Relaxed surfaces of YAl3Cl12 (P3112)

Miller indices refer to the conventional cell with roughly a = 10.6 Å, c = 15.7 Å. A slab's termination, or an adsorbate's site, needn't be the most stable one. Unless it was free, the lattice is the bulk crystal's, which may come from another functional.

A (10-10) slab (18 Al, 72 Cl and 6 Y atoms), relaxed in r2SCAN+rVV10 with the first 73 atoms held:
96
Lattice="10.3389 0 0 0 15.325 0 0 0 37.6798" pbc="T T F"
Cl 5.979 2.333 13.413
Cl 9.409 3.2 13.361
Cl 0.929 12.125 13.361
Cl 4.36 12.992 13.413
Cl 3.051 0.793 13.641
Cl 7.288 14.532 13.641
Cl 2.948 4.315 13.819
Cl 7.391 11.01 13.819
Al 4.059 2.554 14.342
Al 6.279 12.771 14.342
Cl 3.405 7.441 15.068
Cl 6.934 7.884 15.068
Cl 0.333 5.995 15.168
Cl 10.006 9.33 15.168
Al 9.591 4.067 15.253
Al 0.748 11.258 15.253
Al 5.169 7.662 16.265
Cl 0.797 3 16.427
Cl 7.858 4.361 16.399
Cl 2.481 10.964 16.399
Cl 9.541 12.325 16.427
Cl 4.214 2.775 16.469
Y 2.546 5.108 16.498
Y 7.793 10.217 16.498
Cl 6.125 12.55 16.469
Cl 7.74 0.748 16.604
Cl 2.599 14.577 16.604
Cl 5.066 5.901 17.489
Cl 5.272 9.424 17.489
Cl 1.733 7.216 18.047
Cl 8.606 8.109 18.047
Al 7.614 1.042 18.678
Al 2.725 14.283 18.678
Cl 2.591 4.221 19.079
Cl 7.748 11.104 19.079
Cl 9.403 2.108 19.429
Cl 0.935 13.217 19.429
Cl 5.885 1.909 19.466
Cl 4.454 13.416 19.466
Cl 2.258 0.887 19.656
Cl 8.081 14.438 19.656
Al 1.977 6.15 19.972
Al 8.362 9.175 19.972
Y 0 0 20.908
Cl 0.118 5.856 20.901
Cl 10.221 9.469 20.901
Cl 3.525 7.017 21.076
Cl 6.814 8.308 21.076
Cl 4.24 3.2 22.315
Cl 6.099 12.125 22.315
Cl 0.809 2.333 22.367
Cl 9.53 12.992 22.367
Cl 8.22 0.793 22.595
Cl 2.119 14.532 22.595
Cl 8.117 4.315 22.773
Cl 2.222 11.01 22.773
Al 9.229 2.554 23.296
Al 1.11 12.771 23.296
Cl 8.575 7.441 24.021
Cl 1.764 7.884 24.021
Cl 5.503 5.995 24.122
Cl 4.836 9.33 24.122
Al 4.422 4.067 24.207
Al 5.917 11.258 24.207
Al 0 7.662 25.219
Cl 9.384 2.775 25.423
Cl 5.967 3 25.381
Cl 2.689 4.361 25.353
Cl 7.65 10.964 25.353
Cl 4.372 12.325 25.381
Cl 0.955 12.55 25.423
Y 7.715 5.108 25.452
Y 2.623 10.217 25.452
Cl 2.392 0.567 7.636
Cl 7.947 14.758 7.636
Al 2.356 0.854 9.693
Al 7.983 14.47 9.693
Cl 4.189 1.976 10.349
Cl 6.15 13.349 10.349
Cl 0.708 1.783 10.582
Cl 9.631 13.542 10.582
Cl 7.435 1.014 10.753
Cl 2.904 14.311 10.753
Y 5.169 0 11.883
Cl 10.236 5.896 26.435
Cl 0.103 9.429 26.435
Cl 6.934 7.234 26.94
Cl 3.405 8.091 26.94
Cl 7.68 4.227 28.008
Cl 2.659 11.098 28.008
Al 6.9 6.143 28.881
Al 3.438 9.182 28.881
Cl 4.917 5.802 29.454
Cl 5.422 9.523 29.454
Cl 8.323 6.927 30.177
Cl 2.016 8.398 30.177

A (2-1-12) slab (27 Al, 108 Cl and 9 Y atoms), relaxed in r2SCAN+rVV10 with the first 84 atoms held:
144
Lattice="17.9075 0 0 0 18.4864 0 0 0 31.6772" pbc="T T F"
Cl 16.492 10.581 11.935
Cl 10.118 10.398 12.125
Y 7.439 11.28 12.235
Cl 7.468 8.413 12.313
Al 3.964 12.462 12.346
Cl 1.622 8.751 12.572
Cl 15.401 16.224 12.623
Cl 5.889 13.483 12.74
Cl 10.296 3.736 12.866
Cl 17.823 14.018 13.139
Al 14.213 3.191 13.229
Cl 4.471 6.761 13.213
Al 17.638 9.368 13.208
Cl 16.287 3.505 13.29
Cl 11.815 14.437 13.278
Cl 7.51 0.646 13.5
Cl 4.281 3.215 13.471
Cl 10.524 7.06 13.529
Cl 1.57 1.206 13.863
Cl 13.234 5.051 13.921
Cl 16.463 7.619 13.892
Cl 7.333 4.761 14.102
Cl 2.861 12.315 14.114
Cl 13.424 1.505 14.178
Al 5.259 5.074 14.162
Al 8.684 17.384 14.184
Cl 8.869 12.734 14.252
Cl 1.342 4.53 14.526
Cl 14.843 13.269 14.652
Cl 6.448 10.528 14.768
Cl 10.576 18.001 14.82
Cl 11.99 10.367 14.926
Al 12.918 14.29 15.045
Cl 16.422 18.339 15.078
Cl 17.723 10.362 15.183
Y 16.393 15.472 15.156
Cl 1.164 16.354 15.267
Al 0.641 18.435 15.33
Cl 4.508 0.416 15.435
Cl 7.538 16.171 15.456
Cl 13.812 16.232 15.615
Y 3.029 2.687 15.839
Al 7.672 11.93 15.839
Cl 13.812 7.628 16.062
Cl 4.508 4.958 16.242
Cl 7.538 7.69 16.221
Al 0.641 5.425 16.347
Cl 1.164 7.507 16.41
Y 16.393 8.389 16.521
Cl 17.723 13.499 16.495
Cl 16.422 5.522 16.599
Al 12.918 9.571 16.632
Cl 11.99 13.494 16.751
Cl 10.576 5.86 16.858
Cl 6.448 13.333 16.909
Cl 14.843 10.592 17.026
Cl 1.342 0.845 17.152
Cl 8.869 11.127 17.425
Al 5.259 0.3 17.515
Cl 13.424 3.869 17.499
Al 8.684 6.477 17.493
Cl 7.333 0.614 17.575
Cl 2.861 11.546 17.563
Cl 13.234 0.324 17.756
Cl 1.57 4.169 17.814
Cl 16.463 16.241 17.785
Cl 10.524 16.801 18.148
Cl 4.281 2.16 18.206
Cl 7.51 4.728 18.178
Cl 16.287 1.87 18.388
Al 14.213 2.183 18.448
Cl 11.815 9.424 18.4
Cl 17.823 9.843 18.538
Al 17.638 14.493 18.469
Cl 4.471 17.1 18.464
Cl 10.296 1.639 18.811
Cl 5.889 10.378 18.937
Cl 15.401 7.637 19.054
Cl 1.622 15.11 19.105
Al 3.964 11.399 19.331
Y 7.439 12.581 19.442
Cl 7.468 15.448 19.364
Cl 10.118 13.463 19.553
Cl 16.492 13.28 19.742
Cl 7.854 13.367 7.517
Cl 10.715 11.423 8.566
Cl 7.037 17.623 8.741
Cl 14.084 9.435 8.82
Cl 2.914 16.517 8.754
Al 8.814 12.195 8.946
Cl 13.194 6.031 9.175
Cl 10.368 4.043 9.616
Cl 7.479 10.539 9.616
Cl 17.068 14.998 9.664
Al 14.439 7.726 9.947
Cl 10.175 7.352 10.238
Cl 16.381 7.015 10.269
Cl 4.027 0.797 10.722
Al 3.246 17.237 10.656
Cl 9.828 0.712 10.839
Cl 2.976 13.442 10.77
Cl 7.248 2.747 10.859
Cl 8.774 13.245 10.908
Y 6.884 18.345 11.032
Al 9.423 2.787 11.097
Cl 13.469 3.3 11.15
Y 11.956 5.56 11.535
Cl 4.838 10.537 11.727
Al 17.259 15.471 11.654
Cl 1.191 17.011 11.768
Cl 13.384 7.84 11.907
Cl 4.883 16.454 11.86
Al 9.594 8.321 12.066
Cl 8.493 16.408 12.17
Cl 8.493 7.453 19.507
Al 9.594 15.54 19.611
Cl 4.883 7.407 19.817
Cl 13.384 16.02 19.771
Cl 1.191 6.85 19.909
Cl 4.838 13.324 19.95
Al 17.259 8.39 20.024
Y 11.956 18.301 20.142
Cl 13.469 2.074 20.528
Al 9.423 2.588 20.58
Y 6.884 5.516 20.645
Cl 7.248 2.628 20.819
Cl 9.828 4.663 20.838
Cl 8.774 10.615 20.77
Cl 2.976 10.419 20.908
Cl 4.027 4.578 20.955
Al 3.246 6.624 21.021
Cl 10.175 16.509 21.44
Cl 16.381 16.845 21.408
Al 14.439 16.135 21.73
Cl 17.068 8.863 22.014
Cl 10.368 1.331 22.061
Cl 7.479 13.322 22.062
Cl 13.194 17.83 22.502
Al 8.814 11.666 22.731
Cl 7.037 6.238 22.937
Cl 2.914 7.344 22.923
Cl 14.084 14.426 22.857
Cl 10.715 12.438 23.111
Cl 7.854 10.494 24.16

A (10-11) slab (18 Al, 72 Cl and 6 Y atoms), relaxed in r2SCAN+rVV10 with the first 56 atoms held:
96
Lattice="10.3389 0 0 5.1694 17.7489 0 0 0 33.0957" pbc="T T F"
Cl 7.427 11.641 12.311
Cl 7.391 5.576 12.378
Cl 11.268 6.771 12.545
Cl 10.006 3.445 12.695
Cl 11.054 12.618 12.662
Cl 4.234 12.81 12.731
Al 5.169 1.453 12.801
Y 5.169 10.243 12.944
Cl 4.36 7.493 13.027
Cl 10.236 17.063 12.97
Cl 7.761 14.811 13.495
Al 11.086 5.068 13.741
Al 6.279 6.833 13.718
Cl 7.288 8.708 14.001
Cl 1.733 0.168 14.115
Y 7.793 3.54 14.29
Cl 8.606 0.938 14.565
Cl 2.481 4.236 14.582
Cl 5.272 2.355 14.747
Cl 3.051 10.077 14.801
Al 7.147 16.025 15.239
Cl 9.541 5.396 15.293
Cl 6.125 5.569 15.442
Cl 5.979 11.522 15.381
Cl 9.409 12.296 15.773
Cl 5.288 15.303 15.892
Al 4.059 11.244 16.295
Cl 2.599 7.252 16.582
Cl 8.694 16.217 16.629
Cl 13.286 13.028 16.732
Al 8.362 0.888 16.765
Cl 7.748 3.004 16.967
Cl 7.74 8.543 17.336
Cl 11.983 17.332 17.281
Cl 10.221 0.674 17.715
Al 9.591 12.09 17.844
Al 2.725 5.952 18.224
Cl 4.214 10.362 18.243
Cl 11.274 4.652 18.335
Cl 11.136 10.577 18.32
Cl 4.454 4.806 18.468
Cl 10.672 13.799 18.744
Cl 7.858 11.766 18.982
Cl 8.081 5.592 19.147
Al 7.614 7.751 19.275
Y 12.885 12.362 19.444
Cl 13.744 15.098 19.386
Cl 6.934 15.48 19.61
Cl 2.258 7.124 20.042
Cl 2.222 1.06 20.109
Cl 6.099 2.254 20.276
Cl 5.885 8.102 20.393
Cl 10.006 16.677 20.426
Cl 9.403 8.293 20.462
Al 5.169 14.685 20.532
Cl 5.066 12.546 20.701
Cl 11.309 15.455 7.484
Cl 14.777 16.692 7.726
Cl 7.527 11.947 8.825
Al 10.816 15.946 9.423
Cl 9.571 17.74 9.54
Cl 12.887 13.165 9.665
Al 14.874 16.562 9.783
Al 7.834 10.603 10.404
Cl 9.635 9.549 10.48
Cl 6.106 9.218 10.566
Cl 9.472 14.732 10.595
Cl 5.901 15.074 10.58
Cl 12.758 16.503 10.641
Cl 0.356 0.506 10.766
Cl 13.257 10.099 11.364
Al 12.781 12.23 11.563
Y 7.808 16.851 11.739
Cl 3.298 1.921 11.829
Cl 6.899 2.222 11.804
Y 10.323 5.725 20.733
Cl 9.557 2.956 20.772
Cl 12.862 10.339 21.217
Al 5.932 0.545 21.467
Al 1.147 2.346 21.476
Cl 2.21 4.176 21.761
Cl 12.091 13.461 21.793
Y 7.81 16.768 22.056
Cl 8.572 14.173 22.226
Cl 12.887 17.546 22.26
Cl 5.275 15.594 22.471
Al 12.037 11.544 22.928
Cl 4.426 0.853 23.045
Cl 9.624 5.803 23.055
Cl 1.001 1.058 23.197
Cl 10.056 10.922 23.183
Cl 13.434 11.555 24.464
Al 8.589 14.106 24.454
Cl 7.845 16.206 24.694
Cl 7.146 12.778 25.14
Cl 10.572 14.061 25.123

A (10-12) slab (18 Al, 72 Cl and 6 Y atoms), relaxed in r2SCAN+rVV10 with the first 48 atoms held:
96
Lattice="10.3389 0 0 0 23.5698 0 0 0 29.9289" pbc="T T F"
Cl 5.051 1.661 12.384
Cl 2.578 4.108 12.442
Cl 8.22 11.5 12.716
Cl 3.405 21.541 12.873
Cl 2.591 16.4 13.035
Cl 6.934 21.829 13.209
Cl 5.066 18.7 13.278
Cl 7.768 8.247 13.472
Cl 0.809 12.674 13.738
Al 5.169 20.775 13.82
Cl 6.105 5.216 14.275
Cl 4.24 13.277 14.362
Cl 10.006 22.693 14.373
Cl 9.624 5.317 14.451
Al 9.229 12.112 14.51
Al 7.894 6.48 14.597
Cl 2.57 9.219 14.608
Cl 1.733 19.131 14.64
Cl 7.391 1.24 14.772
Al 1.977 16.975 15.081
Cl 0.929 2.314 15.322
Cl 8.606 19.711 15.317
Cl 2.912 5.837 15.351
Cl 8.117 13.654 15.508
Cl 0.118 16.079 15.461
Al 0.748 0.312 15.893
Y 7.793 22.259 15.911
Cl 4.36 2.837 16.014
Cl 5.272 20.99 15.954
Cl 9.384 10.64 16.061
Al 2.445 7.834 16.18
Cl 5.967 10.818 16.204
Al 4.422 12.403 16.251
Cl 2.481 22.82 16.415
Al 6.279 1.988 16.451
Cl 3.525 16.7 16.457
Cl 7.427 6.991 16.699
Y 5.169 5.463 16.838
Cl 2.689 11.724 17.22
Cl 7.288 3.666 17.333
Cl 0.715 7.799 17.351
Cl 6.814 17.54 17.438
Al 8.362 18.942 17.379
Cl 9.541 0.114 17.467
Cl 4.234 7.957 17.478
Cl 6.125 0.228 17.665
Cl 5.503 13.722 17.661
Y 7.715 12.135 17.852
Cl 6.162 18.813 7.52
Cl 2.296 15.338 7.776
Cl 9.618 20.084 8.184
Cl 1.001 12.125 8.424
Cl 4.851 6.008 8.472
Cl 4.533 12.611 8.472
Al 2.685 13.534 8.768
Cl 0.681 4.934 8.885
Cl 2.243 8.129 8.872
Cl 7.487 15.972 8.907
Cl 6.076 9.218 9.396
Cl 8.097 12.537 9.445
Cl 3.627 2.995 9.504
Al 5.683 18.644 9.515
Al 5.961 7.206 9.987
Y 2.707 5.525 10.098
Al 9.736 19.293 10.081
Cl 4.377 20.302 10.128
Cl 9.562 9.645 10.16
Cl 0.771 17.617 10.328
Cl 7.742 6.199 10.436
Al 7.558 14.443 10.365
Cl 4.386 17.136 10.36
Al 1.141 8.752 10.58
Cl 2.279 13.794 10.93
Cl 7.623 18.887 10.856
Y 0.04 12.196 10.969
Cl 1.692 0.783 11.531
Al 3.224 2.224 11.514
Cl 2.124 10.463 11.491
Cl 4.488 7.045 11.624
Cl 9.413 14.706 11.552
Cl 0.386 20.548 11.579
Cl 5.953 14.334 11.696
Cl 1.008 7.052 11.853
Y 2.674 18.908 11.982
Cl 10.112 13.489 18.163
Cl 10.232 18.453 18.182
Cl 7.736 20.877 18.264
Cl 4.461 4.818 19.091
Cl 7.867 9.783 19.069
Al 1.54 12.585 19.121
Cl 2.725 14.078 19.922
Cl 0.979 10.827 20.064
Cl 4.727 10.671 20.154
Cl 7.466 12.756 20.431
Al 6.731 10.666 20.781
Cl 7.33 9.925 22.614
